Relaxed surfaces of Zn2VO4 (P4122)

Miller indices refer to the conventional cell with roughly a = 5.9 Å, c = 8.4 Å. A slab's termination, or an adsorbate's site, needn't be the most stable one. Unless it was free, the lattice is the bulk crystal's, which may come from another functional.

A (001) slab with H added as an adsorbate (1 H, 64 O, 16 V and 32 Zn atoms, net moment 17 μB), relaxed in r2SCAN with the first 57 atoms held:
113
Lattice="8.4856 0 0 0 8.4856 0 0 0 30.9653" pbc="T T F"
O 2.657 3.572 6.456
Zn 3.293 1.807 6.626
O 6.821 7.893 6.572
O 7.7 3.022 6.814
O 3.438 7.31 6.846
Zn 7.83 0.979 7.013
O 1.346 1.295 6.956
Zn 3.359 5.321 6.992
O 5.36 5.561 7.004
O 4.866 0.975 7.16
V 0.903 3.278 7.174
V 5.279 7.382 7.159
O 0.842 5.174 7.302
Zn 6.401 4.217 7.946
Zn 2.18 8.283 8.023
V 5.294 1.107 8.944
O 7.259 1.041 8.956
O 5.164 3.055 8.958
O 1.17 3.281 8.996
O 2.997 5.314 9.041
V 1.053 5.376 9.023
O 0.909 7.28 9.044
O 5.416 7.508 8.979
Zn 7.431 7.527 9.249
O 3.252 1.02 9.254
Zn 3.218 3.356 9.307
O 7.501 5.255 9.271
Zn 0.004 2.073 10.133
Zn 4.262 6.331 10.158
O 5.194 1.089 10.915
O 0.938 5.318 10.977
O 1.244 0.968 11.146
V 3.17 1.075 11.113
Zn 5.345 3.159 11.101
V 7.41 5.309 11.136
O 5.483 5.195 11.151
O 7.484 7.229 11.239
Zn 1.062 7.419 11.173
O 3.258 2.988 11.256
O 7.443 3.276 11.262
O 3.203 7.54 11.259
Zn 6.309 0.02 12.172
Zn 2.074 4.25 12.203
O 3.243 0.916 13.02
O 7.478 5.155 13.027
Zn 1.033 1.049 13.194
O 7.442 1.227 13.221
V 7.389 3.136 13.188
Zn 5.263 5.274 13.195
O 3.2 5.48 13.221
V 3.166 7.391 13.185
O 0.87 3.171 13.309
O 5.56 3.21 13.287
O 5.118 7.418 13.299
O 1.316 7.463 13.288
Zn 4.24 2.09 14.232
Zn 0.003 6.333 14.233
O 1.035 1.234 15.245
O 2.928 3.198 15.188
O 7.605 3.161 15.161
O 5.272 5.477 15.229
O 3.378 7.439 15.159
O 7.166 7.463 15.179
Zn 7.476 1.038 15.272
V 1.087 3.162 15.282
Zn 3.177 5.303 15.273
V 5.322 7.375 15.279
O 5.25 0.921 15.447
O 1.017 5.148 15.433
Zn 6.381 4.236 16.241
Zn 2.156 0.015 16.269
O 5.24 2.983 17.236
O 1.037 3.295 17.225
O 0.97 7.244 17.218
O 5.298 7.52 17.215
O 7.239 0.977 17.342
V 5.326 1.065 17.318
Zn 3.179 3.19 17.314
O 3.017 5.211 17.295
Zn 7.413 7.421 17.303
V 1.054 5.297 17.388
O 3.305 1.066 17.518
O 7.496 5.302 17.479
Zn 4.246 6.289 18.335
Zn 8.456 2.114 18.356
Zn 1.075 7.627 19.143
O 5.238 1.037 19.222
Zn 5.348 3.302 19.211
O 1.048 5.302 19.265
V 7.499 5.388 19.377
O 1.247 1.092 19.47
V 3.224 1.148 19.459
O 3.363 3.043 19.454
O 5.465 5.292 19.545
O 7.608 7.309 19.482
O 3.105 7.527 19.494
O 7.344 3.302 19.571
Zn 6.284 8.367 20.426
Zn 2.084 4.031 20.486
O 3.389 0.923 21.191
O 7.84 5.233 21.316
V 3.356 7.496 21.315
V 7.492 3.354 21.431
Zn 1.002 1.097 21.504
Zn 4.937 5.191 21.459
O 2.919 5.532 21.539
O 7.328 1.17 21.6
O 0.825 3.023 21.708
O 5.051 7.269 21.685
Zn 0.935 6.072 21.789
O 1.604 7.806 22.048
O 5.948 3.653 22.124
H 6.971 1.021 22.485

A (001) slab with H added as an adsorbate (1 H, 64 O, 16 V and 32 Zn atoms, net moment 17 μB), relaxed in r2SCAN with the first 57 atoms held:
113
Lattice="8.4856 0 0 0 8.4856 0 0 0 30.9653" pbc="T T F"
O 2.657 3.572 6.456
Zn 3.293 1.807 6.626
O 6.821 7.893 6.572
O 7.7 3.022 6.814
O 3.438 7.31 6.846
Zn 7.83 0.979 7.013
O 1.346 1.295 6.956
Zn 3.359 5.321 6.992
O 5.36 5.561 7.004
O 4.866 0.975 7.16
V 0.903 3.278 7.174
V 5.279 7.382 7.159
O 0.842 5.174 7.302
Zn 6.401 4.217 7.946
Zn 2.18 8.283 8.023
V 5.294 1.107 8.944
O 7.259 1.041 8.956
O 5.164 3.055 8.958
O 1.17 3.281 8.996
O 2.997 5.314 9.041
V 1.053 5.376 9.023
O 0.909 7.28 9.044
O 5.416 7.508 8.979
Zn 7.431 7.527 9.249
O 3.252 1.02 9.254
Zn 3.218 3.356 9.307
O 7.501 5.255 9.271
Zn 0.004 2.073 10.133
Zn 4.262 6.331 10.158
O 5.194 1.089 10.915
O 0.938 5.318 10.977
O 1.244 0.968 11.146
V 3.17 1.075 11.113
Zn 5.345 3.159 11.101
V 7.41 5.309 11.136
O 5.483 5.195 11.151
O 7.484 7.229 11.239
Zn 1.062 7.419 11.173
O 3.258 2.988 11.256
O 7.443 3.276 11.262
O 3.203 7.54 11.259
Zn 6.309 0.02 12.172
Zn 2.074 4.25 12.203
O 3.243 0.916 13.02
O 7.478 5.155 13.027
Zn 1.033 1.049 13.194
O 7.442 1.227 13.221
V 7.389 3.136 13.188
Zn 5.263 5.274 13.195
O 3.2 5.48 13.221
V 3.166 7.391 13.185
O 0.87 3.171 13.309
O 5.56 3.21 13.287
O 5.118 7.418 13.299
O 1.316 7.463 13.288
Zn 4.24 2.09 14.232
Zn 0.003 6.333 14.233
O 1.034 1.235 15.244
O 2.925 3.219 15.18
O 7.609 3.173 15.164
O 5.284 5.472 15.246
O 3.372 7.415 15.154
O 7.169 7.454 15.181
Zn 7.458 1.038 15.272
V 1.083 3.15 15.283
Zn 3.211 5.289 15.269
V 5.337 7.387 15.274
O 5.255 0.917 15.441
O 0.999 5.161 15.448
Zn 2.162 0.005 16.255
Zn 6.417 4.257 16.286
O 5.257 2.985 17.239
O 1.037 3.295 17.206
O 0.984 7.233 17.215
O 5.283 7.529 17.199
O 7.244 0.955 17.328
V 5.328 1.079 17.342
Zn 3.177 3.18 17.321
O 2.997 5.21 17.312
Zn 7.38 7.399 17.347
V 1.071 5.317 17.355
O 3.3 1.09 17.465
O 7.54 5.328 17.535
Zn 8.481 2.081 18.317
Zn 4.263 6.292 18.298
O 5.203 0.99 19.221
Zn 5.276 3.288 19.243
O 0.985 5.254 19.218
Zn 0.985 7.612 19.163
V 3.204 1.084 19.388
O 3.332 3.041 19.423
O 3.059 7.488 19.44
O 1.255 1.066 19.459
O 7.312 3.258 19.467
O 5.479 5.282 19.475
V 7.425 5.336 19.495
O 7.547 7.282 19.485
Zn 2.073 4.033 20.448
Zn 6.301 8.384 20.547
V 3.241 7.467 21.222
V 7.412 3.123 21.287
O 7.788 5.214 21.299
O 3.404 0.991 21.368
Zn 0.834 1.095 21.477
O 7.322 1.309 21.451
Zn 5.009 5.313 21.476
O 2.886 5.564 21.521
O 0.766 3.086 21.616
O 5.03 7.261 21.614
H 4.149 1.469 21.757
O 5.821 3.6 21.825
Zn 0.896 6.032 21.808
O 1.494 7.816 21.932

A (001) slab with N added as an adsorbate (1 N, 64 O, 16 V and 32 Zn atoms, net moment 15 μB), relaxed in r2SCAN with the first 57 atoms held:
113
Lattice="8.4856 0 0 0 8.4856 0 0 0 30.9653" pbc="T T F"
O 2.657 3.572 6.456
Zn 3.293 1.807 6.626
O 6.821 7.893 6.572
O 7.7 3.022 6.814
O 3.438 7.31 6.846
Zn 7.83 0.979 7.013
O 1.346 1.295 6.956
Zn 3.359 5.321 6.992
O 5.36 5.561 7.004
O 4.866 0.975 7.16
V 0.903 3.278 7.174
V 5.279 7.382 7.159
O 0.842 5.174 7.302
Zn 6.401 4.217 7.946
Zn 2.18 8.283 8.023
V 5.294 1.107 8.944
O 7.259 1.041 8.956
O 5.164 3.055 8.958
O 1.17 3.281 8.996
O 2.997 5.314 9.041
V 1.053 5.376 9.023
O 0.909 7.28 9.044
O 5.416 7.508 8.979
Zn 7.431 7.527 9.249
O 3.252 1.02 9.254
Zn 3.218 3.356 9.307
O 7.501 5.255 9.271
Zn 0.004 2.073 10.133
Zn 4.262 6.331 10.158
O 5.194 1.089 10.915
O 0.938 5.318 10.977
O 1.244 0.968 11.146
V 3.17 1.075 11.113
Zn 5.345 3.159 11.101
V 7.41 5.309 11.136
O 5.483 5.195 11.151
O 7.484 7.229 11.239
Zn 1.062 7.419 11.173
O 3.258 2.988 11.256
O 7.443 3.276 11.262
O 3.203 7.54 11.259
Zn 6.309 0.02 12.172
Zn 2.074 4.25 12.203
O 3.243 0.916 13.02
O 7.478 5.155 13.027
Zn 1.033 1.049 13.194
O 7.442 1.227 13.221
V 7.389 3.136 13.188
Zn 5.263 5.274 13.195
O 3.2 5.48 13.221
V 3.166 7.391 13.185
O 0.87 3.171 13.309
O 5.56 3.21 13.287
O 5.118 7.418 13.299
O 1.316 7.463 13.288
Zn 4.24 2.09 14.232
Zn 0.003 6.333 14.233
O 1.039 1.239 15.244
O 2.935 3.22 15.184
O 7.61 3.177 15.167
O 5.285 5.469 15.243
O 3.371 7.413 15.153
O 7.17 7.451 15.185
Zn 7.454 1.035 15.266
V 1.077 3.148 15.278
Zn 3.216 5.293 15.279
V 5.334 7.378 15.285
O 5.249 0.908 15.441
O 1.008 5.158 15.436
Zn 2.162 0.003 16.249
Zn 6.416 4.265 16.291
O 5.246 2.976 17.22
O 1.052 3.301 17.199
O 0.992 7.232 17.206
O 5.274 7.518 17.209
O 7.242 0.961 17.314
V 5.324 1.057 17.341
Zn 3.191 3.18 17.285
O 3.002 5.23 17.337
V 1.083 5.329 17.341
Zn 7.393 7.412 17.354
O 3.3 1.041 17.496
O 7.539 5.338 17.536
Zn 8.463 2.103 18.299
Zn 4.182 6.387 18.403
O 5.222 0.986 19.206
Zn 5.309 3.308 19.205
O 0.986 5.256 19.199
Zn 1.063 7.589 19.174
O 1.244 1.095 19.41
V 3.198 1.082 19.419
O 3.374 3.006 19.389
O 7.31 3.296 19.467
O 5.472 5.315 19.492
V 7.43 5.377 19.492
O 7.598 7.318 19.473
O 3.022 7.54 19.574
Zn 2.126 4.048 20.339
Zn 6.402 8.484 20.52
O 3.308 0.946 21.183
V 7.451 3.196 21.294
O 7.827 5.273 21.278
Zn 0.949 1.218 21.425
O 7.433 1.37 21.435
Zn 4.955 5.28 21.441
O 2.937 5.557 21.445
V 3.423 7.579 21.534
O 0.835 3.2 21.6
O 5.142 7.31 21.652
Zn 1.035 5.836 21.825
O 5.904 3.669 21.878
O 1.344 7.804 22.136
N 2.502 7.738 22.982

A (001) slab with N added as an adsorbate (1 N, 64 O, 16 V and 32 Zn atoms, net moment 15 μB), relaxed in r2SCAN with the first 57 atoms held:
113
Lattice="8.4856 0 0 0 8.4856 0 0 0 30.9653" pbc="T T F"
O 2.657 3.572 6.456
Zn 3.293 1.807 6.626
O 6.821 7.893 6.572
O 7.7 3.022 6.814
O 3.438 7.31 6.846
Zn 7.83 0.979 7.013
O 1.346 1.295 6.956
Zn 3.359 5.321 6.992
O 5.36 5.561 7.004
O 4.866 0.975 7.16
V 0.903 3.278 7.174
V 5.279 7.382 7.159
O 0.842 5.174 7.302
Zn 6.401 4.217 7.946
Zn 2.18 8.283 8.023
V 5.294 1.107 8.944
O 7.259 1.041 8.956
O 5.164 3.055 8.958
O 1.17 3.281 8.996
O 2.997 5.314 9.041
V 1.053 5.376 9.023
O 0.909 7.28 9.044
O 5.416 7.508 8.979
Zn 7.431 7.527 9.249
O 3.252 1.02 9.254
Zn 3.218 3.356 9.307
O 7.501 5.255 9.271
Zn 0.004 2.073 10.133
Zn 4.262 6.331 10.158
O 5.194 1.089 10.915
O 0.938 5.318 10.977
O 1.244 0.968 11.146
V 3.17 1.075 11.113
Zn 5.345 3.159 11.101
V 7.41 5.309 11.136
O 5.483 5.195 11.151
O 7.484 7.229 11.239
Zn 1.062 7.419 11.173
O 3.258 2.988 11.256
O 7.443 3.276 11.262
O 3.203 7.54 11.259
Zn 6.309 0.02 12.172
Zn 2.074 4.25 12.203
O 3.243 0.916 13.02
O 7.478 5.155 13.027
Zn 1.033 1.049 13.194
O 7.442 1.227 13.221
V 7.389 3.136 13.188
Zn 5.263 5.274 13.195
O 3.2 5.48 13.221
V 3.166 7.391 13.185
O 0.87 3.171 13.309
O 5.56 3.21 13.287
O 5.118 7.418 13.299
O 1.316 7.463 13.288
Zn 4.24 2.09 14.232
Zn 0.003 6.333 14.233
O 3.369 7.423 15.148
O 2.922 3.19 15.198
O 7.613 3.175 15.164
O 7.189 7.439 15.225
Zn 7.471 1.016 15.261
O 1.027 1.236 15.253
V 1.073 3.18 15.276
Zn 3.178 5.294 15.275
O 5.289 5.474 15.254
V 5.317 7.364 15.273
O 5.263 0.903 15.411
O 1.016 5.148 15.411
Zn 2.18 0.031 16.246
Zn 6.446 4.276 16.316
O 5.279 2.969 17.213
O 1.022 3.345 17.228
O 1.063 7.166 17.198
O 5.252 7.531 17.191
O 7.236 0.974 17.318
V 5.344 1.074 17.297
Zn 3.199 3.181 17.294
O 2.979 5.194 17.3
Zn 7.348 7.361 17.323
V 1.021 5.342 17.368
O 3.333 1.065 17.461
O 7.564 5.297 17.588
Zn 0.041 2.051 18.288
Zn 4.263 6.247 18.305
O 5.243 1.054 19.233
Zn 5.333 3.236 19.228
Zn 1.042 7.527 19.183
O 7.534 7.35 19.317
O 1.268 0.99 19.374
V 3.237 1.084 19.419
O 3.335 3 19.367
O 5.466 5.191 19.435
O 0.965 5.349 19.373
O 3.135 7.498 19.437
O 7.436 3.245 19.581
V 7.484 5.401 19.711
Zn 2.147 4.048 20.398
Zn 6.361 8.396 20.464
O 3.263 0.962 21.176
V 7.563 2.903 21.317
V 3.372 7.51 21.258
N 7.134 5.978 21.425
Zn 1.12 1.004 21.474
O 7.496 1.176 21.47
Zn 5.154 5.268 21.451
O 3.11 5.474 21.527
O 0.918 2.962 21.62
O 8.077 4.946 21.693
O 5.018 7.461 21.657
O 6.049 3.47 21.834
Zn 1.237 5.857 22.044
O 1.655 7.689 22.06

A (001) slab with N added as an adsorbate (1 N, 64 O, 16 V and 32 Zn atoms, net moment 15 μB), relaxed in r2SCAN with the first 57 atoms held:
113
Lattice="8.4856 0 0 0 8.4856 0 0 0 30.9653" pbc="T T F"
O 2.657 3.572 6.456
Zn 3.293 1.807 6.626
O 6.821 7.893 6.572
O 7.7 3.022 6.814
O 3.438 7.31 6.846
Zn 7.83 0.979 7.013
O 1.346 1.295 6.956
Zn 3.359 5.321 6.992
O 5.36 5.561 7.004
O 4.866 0.975 7.16
V 0.903 3.278 7.174
V 5.279 7.382 7.159
O 0.842 5.174 7.302
Zn 6.401 4.217 7.946
Zn 2.18 8.283 8.023
V 5.294 1.107 8.944
O 7.259 1.041 8.956
O 5.164 3.055 8.958
O 1.17 3.281 8.996
O 2.997 5.314 9.041
V 1.053 5.376 9.023
O 0.909 7.28 9.044
O 5.416 7.508 8.979
Zn 7.431 7.527 9.249
O 3.252 1.02 9.254
Zn 3.218 3.356 9.307
O 7.501 5.255 9.271
Zn 0.004 2.073 10.133
Zn 4.262 6.331 10.158
O 5.194 1.089 10.915
O 0.938 5.318 10.977
O 1.244 0.968 11.146
V 3.17 1.075 11.113
Zn 5.345 3.159 11.101
V 7.41 5.309 11.136
O 5.483 5.195 11.151
O 7.484 7.229 11.239
Zn 1.062 7.419 11.173
O 3.258 2.988 11.256
O 7.443 3.276 11.262
O 3.203 7.54 11.259
Zn 6.309 0.02 12.172
Zn 2.074 4.25 12.203
O 3.243 0.916 13.02
O 7.478 5.155 13.027
Zn 1.033 1.049 13.194
O 7.442 1.227 13.221
V 7.389 3.136 13.188
Zn 5.263 5.274 13.195
O 3.2 5.48 13.221
V 3.166 7.391 13.185
O 0.87 3.171 13.309
O 5.56 3.21 13.287
O 5.118 7.418 13.299
O 1.316 7.463 13.288
Zn 4.24 2.09 14.232
Zn 0.003 6.333 14.233
O 1.043 1.231 15.248
O 2.931 3.216 15.19
O 7.609 3.172 15.165
O 5.282 5.471 15.243
O 3.372 7.413 15.156
O 7.173 7.454 15.181
Zn 7.457 1.038 15.268
V 1.077 3.134 15.288
Zn 3.215 5.285 15.263
V 5.338 7.388 15.277
O 5.26 0.915 15.43
O 0.99 5.149 15.439
Zn 6.396 4.245 16.278
Zn 2.161 8.479 16.274
O 5.255 2.97 17.24
O 1.043 3.286 17.212
O 0.974 7.213 17.202
O 5.293 7.532 17.199
O 7.245 0.984 17.322
V 5.334 1.078 17.333
Zn 3.2 3.173 17.307
O 2.985 5.209 17.307
V 1.076 5.304 17.329
Zn 7.402 7.435 17.351
O 3.322 1.043 17.486
O 7.519 5.313 17.525
Zn 4.247 6.306 18.305
Zn 8.483 2.087 18.357
O 5.238 1.025 19.225
O 0.977 5.301 19.217
Zn 1.04 7.483 19.203
Zn 5.332 3.213 19.304
O 1.245 0.973 19.393
V 3.183 1.102 19.424
O 3.329 3.006 19.39
O 5.429 5.237 19.438
V 7.409 5.363 19.425
O 7.378 3.278 19.541
O 7.527 7.307 19.461
O 3.097 7.489 19.469
Zn 2.102 4.104 20.378
Zn 6.34 8.467 20.528
O 3.356 0.905 21.162
O 7.616 5.335 21.253
V 3.354 7.493 21.291
Zn 0.974 1.003 21.442
O 0.903 2.982 21.424
V 7.522 3.108 21.403
Zn 4.947 5.21 21.401
O 7.413 1.33 21.541
O 2.973 5.492 21.552
O 5.054 7.262 21.634
O 5.865 3.556 21.727
O 1.619 7.71 22.042
Zn 1.206 5.853 22.385
N 8.024 4.857 22.456

A (001) slab with N added as an adsorbate (1 N, 64 O, 16 V and 32 Zn atoms, net moment 17 μB), relaxed in r2SCAN with the first 57 atoms held:
113
Lattice="8.4856 0 0 0 8.4856 0 0 0 30.9653" pbc="T T F"
O 2.657 3.572 6.456
Zn 3.293 1.807 6.626
O 6.821 7.893 6.572
O 7.7 3.022 6.814
O 3.438 7.31 6.846
Zn 7.83 0.979 7.013
O 1.346 1.295 6.956
Zn 3.359 5.321 6.992
O 5.36 5.561 7.004
O 4.866 0.975 7.16
V 0.903 3.278 7.174
V 5.279 7.382 7.159
O 0.842 5.174 7.302
Zn 6.401 4.217 7.946
Zn 2.18 8.283 8.023
V 5.294 1.107 8.944
O 7.259 1.041 8.956
O 5.164 3.055 8.958
O 1.17 3.281 8.996
O 2.997 5.314 9.041
V 1.053 5.376 9.023
O 0.909 7.28 9.044
O 5.416 7.508 8.979
Zn 7.431 7.527 9.249
O 3.252 1.02 9.254
Zn 3.218 3.356 9.307
O 7.501 5.255 9.271
Zn 0.004 2.073 10.133
Zn 4.262 6.331 10.158
O 5.194 1.089 10.915
O 0.938 5.318 10.977
O 1.244 0.968 11.146
V 3.17 1.075 11.113
Zn 5.345 3.159 11.101
V 7.41 5.309 11.136
O 5.483 5.195 11.151
O 7.484 7.229 11.239
Zn 1.062 7.419 11.173
O 3.258 2.988 11.256
O 7.443 3.276 11.262
O 3.203 7.54 11.259
Zn 6.309 0.02 12.172
Zn 2.074 4.25 12.203
O 3.243 0.916 13.02
O 7.478 5.155 13.027
Zn 1.033 1.049 13.194
O 7.442 1.227 13.221
V 7.389 3.136 13.188
Zn 5.263 5.274 13.195
O 3.2 5.48 13.221
V 3.166 7.391 13.185
O 0.87 3.171 13.309
O 5.56 3.21 13.287
O 5.118 7.418 13.299
O 1.316 7.463 13.288
Zn 4.24 2.09 14.232
Zn 0.003 6.333 14.233
O 1.04 1.238 15.246
O 2.931 3.223 15.179
O 7.61 3.17 15.162
O 5.281 5.467 15.242
O 3.374 7.417 15.156
O 7.161 7.447 15.18
Zn 7.471 1.023 15.273
V 1.078 3.152 15.278
Zn 3.204 5.3 15.277
V 5.34 7.373 15.281
O 5.255 0.913 15.439
O 1.003 5.16 15.439
Zn 2.165 0.007 16.259
Zn 6.431 4.269 16.284
O 5.267 2.985 17.22
O 1.031 3.306 17.196
O 0.973 7.23 17.193
O 5.28 7.509 17.217
O 7.24 0.935 17.322
V 5.322 1.067 17.316
Zn 3.192 3.19 17.279
O 2.994 5.222 17.332
V 1.055 5.325 17.35
Zn 7.363 7.377 17.396
O 3.317 1.086 17.461
O 7.519 5.326 17.559
Zn 8.464 2.091 18.287
Zn 4.248 6.301 18.365
Zn 1.016 7.604 19.138
O 5.225 1.025 19.21
Zn 5.325 3.302 19.198
O 0.978 5.268 19.211
O 1.26 1.069 19.358
V 3.205 1.138 19.408
O 3.369 3.054 19.379
O 7.313 3.224 19.529
O 7.581 7.279 19.542
O 3.074 7.558 19.454
O 5.449 5.271 19.626
V 7.448 5.307 19.569
Zn 2.178 4.158 20.372
Zn 6.368 8.481 20.49
O 3.271 1.031 21.17
V 7.688 3.033 21.322
V 3.295 7.595 21.285
O 7.54 1.257 21.43
O 7.874 5.127 21.394
Zn 1.084 1.097 21.452
O 0.98 3.087 21.542
Zn 4.85 5.466 21.536
O 2.838 5.67 21.459
O 4.992 7.469 21.645
Zn 0.867 6.129 21.877
O 6.141 3.384 22.149
O 1.593 7.84 22.108
N 5.507 4.236 22.872

A (001) slab (64 O, 16 V and 32 Zn atoms, net moment 16 μB), relaxed in r2SCAN with the first 57 atoms held:
112
Lattice="8.4856 0 0 0 8.4856 0 0 0 30.9653" pbc="T T F"
O 2.657 3.572 6.456
Zn 3.293 1.807 6.626
O 6.821 7.893 6.572
O 7.7 3.022 6.814
O 3.438 7.31 6.846
Zn 7.83 0.979 7.013
O 1.346 1.295 6.956
Zn 3.359 5.321 6.992
O 5.36 5.561 7.004
O 4.866 0.975 7.16
V 0.903 3.278 7.174
V 5.279 7.382 7.159
O 0.842 5.174 7.302
Zn 6.401 4.217 7.946
Zn 2.18 8.283 8.023
V 5.294 1.107 8.944
O 7.259 1.041 8.956
O 5.164 3.055 8.958
O 1.17 3.281 8.996
O 2.997 5.314 9.041
V 1.053 5.376 9.023
O 0.909 7.28 9.044
O 5.416 7.508 8.979
Zn 7.431 7.527 9.249
O 3.252 1.02 9.254
Zn 3.218 3.356 9.307
O 7.501 5.255 9.271
Zn 0.004 2.073 10.133
Zn 4.262 6.331 10.158
O 5.194 1.089 10.915
O 0.938 5.318 10.977
O 1.244 0.968 11.146
V 3.17 1.075 11.113
Zn 5.345 3.159 11.101
V 7.41 5.309 11.136
O 5.483 5.195 11.151
O 7.484 7.229 11.239
Zn 1.062 7.419 11.173
O 3.258 2.988 11.256
O 7.443 3.276 11.262
O 3.203 7.54 11.259
Zn 6.309 0.02 12.172
Zn 2.074 4.25 12.203
O 3.243 0.916 13.02
O 7.478 5.155 13.027
Zn 1.033 1.049 13.194
O 7.442 1.227 13.221
V 7.389 3.136 13.188
Zn 5.263 5.274 13.195
O 3.2 5.48 13.221
V 3.166 7.391 13.185
O 0.87 3.171 13.309
O 5.56 3.21 13.287
O 5.118 7.418 13.299
O 1.316 7.463 13.288
Zn 4.24 2.09 14.232
Zn 0.003 6.333 14.233
O 1.041 1.236 15.245
O 2.928 3.221 15.177
O 7.609 3.174 15.166
O 5.286 5.47 15.244
O 3.372 7.415 15.155
O 7.168 7.452 15.178
Zn 7.465 1.032 15.27
V 1.078 3.148 15.28
Zn 3.21 5.293 15.272
V 5.339 7.378 15.277
O 5.251 0.912 15.438
O 0.999 5.158 15.445
Zn 2.168 0.008 16.262
Zn 6.42 4.262 16.292
O 5.245 2.986 17.226
O 1.041 3.296 17.204
O 0.985 7.23 17.209
O 5.286 7.518 17.203
O 7.245 0.951 17.315
V 5.319 1.065 17.328
Zn 3.182 3.175 17.291
O 3 5.211 17.319
V 1.073 5.317 17.352
Zn 7.384 7.4 17.363
O 3.305 1.074 17.487
O 7.535 5.332 17.551
Zn 8.465 2.088 18.307
Zn 4.238 6.315 18.334
O 5.227 1.013 19.194
Zn 5.299 3.281 19.217
O 0.991 5.259 19.209
Zn 1.025 7.599 19.158
O 1.245 1.071 19.424
V 3.19 1.133 19.441
O 3.335 3.036 19.42
O 7.313 3.265 19.485
O 5.47 5.283 19.508
V 7.435 5.349 19.52
O 7.565 7.295 19.506
O 3.072 7.524 19.468
Zn 2.064 4.038 20.442
Zn 6.329 8.46 20.518
O 3.397 0.93 21.163
V 7.451 3.138 21.307
O 7.863 5.219 21.302
V 3.339 7.521 21.292
Zn 0.884 1.077 21.473
O 7.37 1.315 21.462
Zn 4.899 5.221 21.451
O 2.897 5.536 21.509
O 0.806 3.067 21.618
O 5.028 7.264 21.648
Zn 0.951 6.048 21.84
O 5.91 3.652 21.892
O 1.587 7.813 22.01
